Relaxed structures: R-3m Bi2Se3(0001) on C2/m AlNbO4(001)

6 cells of Bi2Se3(0001) on 4 of AlNbO4(001), with [1-210] along [130]; the film is strained by +2.1% and −0.4% in the plane and −0.7% along its normal. The learned potential PET-MAD placed the film on the substrate, for up to three pairs of terminations. DFT then relaxed up to 6 Å on each side of the interface, with the rest of the substrate held and the rest of the film rigid, and the same atoms of each slab alone.

The interface (24 Al, 36 Bi, 24 Nb, 96 O and 54 Se atoms), relaxed in r2SCAN+rVV10:
234
Lattice="-5.6323 6.0536 0 -9.3872 -6.0536 0 0 0 60.48" pbc="T T F"
O -11.266 -4.011 7.211
O -7.511 -4.011 7.211
O -9.388 2.042 7.211
O -5.633 2.042 7.211
O -13.142 -1.78 7.345
O -9.387 -1.78 7.345
O -5.632 -1.78 7.345
O -7.51 4.274 7.345
O -11.264 -0.225 7.468
O -7.51 -0.225 7.468
O -3.755 -0.225 7.468
O -5.632 5.829 7.468
Al -11.264 -2.213 7.592
Al -7.509 -2.213 7.592
Al -3.754 -2.213 7.592
Al -5.632 3.841 7.592
Nb -13.143 0.303 7.859
Nb -9.388 0.303 7.859
Nb -5.633 0.303 7.859
Nb -1.878 0.303 7.859
O -11.266 -2.315 9.382
O -7.511 -2.315 9.382
O -3.756 -2.315 9.382
O -5.633 3.739 9.382
O -13.143 0.436 9.647
O -9.389 0.436 9.647
O -5.634 0.436 9.647
O -1.879 0.436 9.647
Nb -11.267 -2.171 11.165
Nb -7.513 -2.171 11.165
Nb -3.758 -2.171 11.165
Nb -5.635 3.883 11.165
O -13.144 -1.645 11.363
O -9.389 -1.645 11.363
O -5.634 -1.645 11.363
O -7.511 4.408 11.363
Al -13.142 0.291 11.498
Al -9.387 0.291 11.498
Al -5.632 0.291 11.498
Al -1.877 0.291 11.498
O -11.264 -0.053 11.721
O -7.509 -0.053 11.721
O -3.754 -0.053 11.721
O -5.632 6.001 11.721
O -11.266 -3.939 11.753
O -7.511 -3.939 11.753
O -9.388 2.115 11.753
O -5.633 2.115 11.753
O -11.265 -2.005 13.447
O -7.51 -2.005 13.447
O -3.755 -2.005 13.447
O -5.632 4.049 13.447
O -13.142 0.173 13.478
O -9.387 0.173 13.478
O -5.632 0.173 13.478
O -1.877 0.173 13.478
Al -11.265 -0.178 13.689
Al -7.51 -0.178 13.689
Al -3.755 -0.178 13.689
Al -5.632 5.876 13.689
O -9.387 -4.296 13.857
O -11.265 1.757 13.857
O -7.51 1.758 13.857
O -3.755 1.757 13.857
Nb -11.265 -3.77 14.064
Nb -7.51 -3.77 14.064
Nb -9.387 2.283 14.064
Nb -5.632 2.283 14.064
O -11.265 -0.332 15.515
O -7.51 -0.332 15.515
O -3.755 -0.332 15.515
O -5.632 5.721 15.515
O -11.265 -3.629 15.851
O -7.51 -3.629 15.851
O -9.387 2.424 15.851
O -5.632 2.424 15.851
Nb -11.265 -0.191 17.303
Nb -7.51 -0.191 17.303
Nb -3.755 -0.191 17.303
Nb -5.632 5.863 17.303
O -13.142 0.335 17.509
O -9.387 0.335 17.509
O -5.632 0.335 17.509
O -1.877 0.335 17.509
Al -11.265 -3.784 17.677
Al -7.51 -3.784 17.677
Al -9.387 2.27 17.677
Al -5.632 2.27 17.677
O -9.387 -4.134 17.888
O -11.265 -1.957 17.919
O -7.51 -1.957 17.919
O -3.755 -1.957 17.919
O -11.265 1.919 17.888
O -7.51 1.919 17.888
O -3.755 1.919 17.888
O -5.632 4.097 17.919
O -11.263 -3.903 19.645
O -7.51 -3.902 19.649
O -11.266 -0.018 19.612
O -7.508 -0.022 19.612
O -3.754 -0.021 19.603
O -9.39 2.148 19.649
O -5.633 2.147 19.645
O -5.634 6.037 19.602
Al -9.386 -4.248 19.866
Al -11.267 1.803 19.878
Al -7.512 1.8 19.872
Al -3.754 1.803 19.86
O -9.387 -2.311 20.005
O -5.634 -2.318 20.012
O -7.511 3.733 20.002
O -3.755 3.739 19.995
Nb -11.266 -1.791 20.206
Nb -7.51 -1.791 20.218
Nb -3.755 -1.793 20.202
Nb -5.633 4.261 20.191
O -9.373 -4.378 21.709
O -11.274 1.664 21.731
O -7.528 1.652 21.716
O -3.749 1.664 21.695
O -11.273 -1.654 21.99
O -7.512 -1.659 22.004
O -3.751 -1.658 21.985
O -5.634 4.402 21.972
Nb -9.39 -4.255 23.495
Nb -11.27 1.789 23.52
Nb -7.517 1.79 23.504
Nb -3.76 1.798 23.48
Al -11.273 -1.759 23.792
Al -7.512 -1.754 23.815
Al -3.759 -1.754 23.783
O -5.638 2.324 23.83
Al -5.643 4.295 23.763
O -11.271 -3.736 23.858
O -7.514 -3.737 23.916
O -9.39 2.322 23.888
O -9.396 -2.181 24.034
O -5.629 -2.181 24.037
O -7.512 3.873 24.032
O -3.769 3.873 24.031
O -9.416 -6.005 24.109
O -3.772 0.06 24.12
O -11.281 0.043 24.157
O -7.514 0.057 24.168
Se -11.427 -2.803 27.088
Se -7.368 -1.822 27.076
Se -3.283 -0.831 27.098
Se -14.224 0.217 27.102
Se -10.182 1.237 27.08
Se -6.114 2.231 27.086
Bi -9.115 -3.48 28.619
Bi -5.04 -2.481 28.616
Bi -11.937 -0.441 28.623
Bi -7.871 0.551 28.604
Bi -3.805 1.555 28.62
Bi -6.615 4.588 28.629
Se -9.6 -1.111 30.549
Se -5.549 -0.092 30.534
Se -1.488 0.897 30.539
Se -8.363 2.912 30.533
Se -4.284 3.914 30.538
Se -6.803 -4.147 30.55
Bi -11.352 -2.784 32.458
Bi -7.284 -1.775 32.458
Bi -3.216 -0.766 32.458
Bi -14.168 0.243 32.458
Bi -10.1 1.252 32.458
Bi -6.033 2.261 32.458
Se -9.045 -3.452 33.999
Se -4.977 -2.443 33.999
Se -11.861 -0.426 33.999
Se -7.794 0.583 33.999
Se -3.726 1.592 33.999
Se -6.542 4.619 33.999
Se -6.789 -4.141 36.742
Se -9.606 -1.114 36.742
Se -5.538 -0.105 36.742
Se -1.47 0.904 36.742
Se -8.354 2.922 36.742
Se -4.286 3.93 36.742
Bi -11.364 -2.791 38.283
Bi -7.297 -1.782 38.283
Bi -3.229 -0.773 38.283
Bi -14.181 0.236 38.283
Bi -10.113 1.244 38.283
Bi -6.045 2.253 38.283
Se -9.065 -3.461 40.206
Se -4.997 -2.452 40.206
Se -11.881 -0.434 40.206
Se -7.813 0.575 40.206
Se -3.745 1.584 40.206
Se -6.561 4.611 40.206
Bi -6.763 -4.129 42.129
Bi -9.579 -1.102 42.129
Bi -5.511 -0.093 42.129
Bi -1.443 0.916 42.129
Bi -8.327 2.933 42.129
Bi -4.26 3.942 42.129
Se -11.34 -2.78 43.669
Se -7.272 -1.771 43.669
Se -3.204 -0.762 43.669
Se -14.156 0.247 43.669
Se -10.088 1.256 43.669
Se -6.02 2.265 43.669
Se -9.084 -3.468 46.413
Se -5.016 -2.459 46.413
Se -11.9 -0.441 46.413
Se -7.832 0.567 46.413
Se -3.765 1.576 46.413
Se -6.581 4.603 46.413
Bi -6.775 -4.136 47.953
Bi -9.591 -1.11 47.953
Bi -5.524 -0.101 47.953
Bi -1.456 0.908 47.953
Bi -8.34 2.926 47.953
Bi -4.272 3.935 47.953
Se -11.336 -2.777 49.856
Se -7.268 -1.768 49.856
Se -3.2 -0.759 49.856
Se -14.152 0.25 49.856
Se -10.084 1.259 49.856
Se -6.016 2.268 49.856
Bi -9.019 -3.436 51.779
Bi -4.951 -2.427 51.779
Bi -11.835 -0.409 51.779
Bi -7.767 0.6 51.779
Bi -3.699 1.608 51.779
Bi -6.515 4.635 51.779
Se -6.706 -4.103 53.299
Se -9.522 -1.076 53.299
Se -5.455 -0.067 53.299
Se -1.387 0.942 53.299
Se -8.271 2.96 53.299
Se -4.203 3.969 53.299

The strained slab of R-3m Bi2Se3(0001) alone (36 Bi and 54 Se atoms), relaxed in r2SCAN+rVV10:
90
Lattice="-5.6323 6.0536 0 -9.3872 -6.0536 0 0 0 40.32" pbc="T T F"
Se -11.438 -2.81 7.066
Se -7.371 -1.801 7.066
Se -3.303 -0.792 7.066
Se -14.255 0.217 7.066
Se -10.187 1.226 7.066
Se -6.119 2.235 7.066
Bi -9.13 -3.476 8.586
Bi -5.062 -2.467 8.586
Bi -11.946 -0.45 8.586
Bi -7.878 0.559 8.586
Bi -3.811 1.568 8.586
Bi -6.627 4.595 8.586
Se -6.81 -4.141 10.512
Se -9.626 -1.114 10.512
Se -5.559 -0.105 10.512
Se -1.491 0.903 10.512
Se -8.375 2.921 10.512
Se -4.307 3.93 10.512
Bi -11.376 -2.785 12.414
Bi -7.308 -1.776 12.414
Bi -3.24 -0.767 12.414
Bi -14.192 0.242 12.414
Bi -10.124 1.251 12.414
Bi -6.056 2.26 12.414
Se -9.069 -3.453 13.954
Se -5.001 -2.445 13.954
Se -11.885 -0.427 13.954
Se -7.817 0.582 13.954
Se -3.749 1.591 13.954
Se -6.566 4.618 13.954
Se -6.813 -4.142 16.698
Se -9.629 -1.115 16.698
Se -5.561 -0.106 16.698
Se -1.494 0.902 16.698
Se -8.378 2.92 16.698
Se -4.31 3.929 16.698
Bi -11.388 -2.792 18.238
Bi -7.32 -1.784 18.238
Bi -3.252 -0.775 18.238
Bi -14.204 0.234 18.238
Bi -10.136 1.243 18.238
Bi -6.069 2.252 18.238
Se -9.088 -3.462 20.161
Se -5.02 -2.453 20.161
Se -11.904 -0.435 20.161
Se -7.837 0.574 20.161
Se -3.769 1.583 20.161
Se -6.585 4.61 20.161
Bi -6.786 -4.13 22.084
Bi -9.603 -1.103 22.084
Bi -5.535 -0.095 22.084
Bi -1.467 0.914 22.084
Bi -8.351 2.932 22.084
Bi -4.283 3.941 22.084
Se -11.363 -2.781 23.624
Se -7.296 -1.772 23.624
Se -3.228 -0.763 23.624
Se -14.18 0.246 23.624
Se -10.112 1.255 23.624
Se -6.044 2.264 23.624
Se -9.108 -3.47 26.368
Se -5.04 -2.461 26.368
Se -11.924 -0.443 26.368
Se -7.856 0.566 26.368
Se -3.788 1.575 26.368
Se -6.604 4.602 26.368
Bi -6.799 -4.138 27.909
Bi -9.615 -1.111 27.909
Bi -5.547 -0.102 27.909
Bi -1.479 0.907 27.909
Bi -8.363 2.925 27.909
Bi -4.295 3.934 27.909
Se -11.359 -2.778 29.811
Se -7.291 -1.769 29.811
Se -3.224 -0.76 29.811
Se -14.175 0.249 29.811
Se -10.107 1.258 29.811
Se -6.04 2.266 29.811
Bi -9.042 -3.437 31.735
Bi -4.974 -2.428 31.735
Bi -11.858 -0.411 31.735
Bi -7.791 0.598 31.735
Bi -3.723 1.607 31.735
Bi -6.539 4.634 31.735
Se -6.73 -4.104 33.254
Se -9.546 -1.077 33.254
Se -5.478 -0.068 33.254
Se -1.41 0.941 33.254
Se -8.294 2.959 33.254
Se -4.226 3.967 33.254
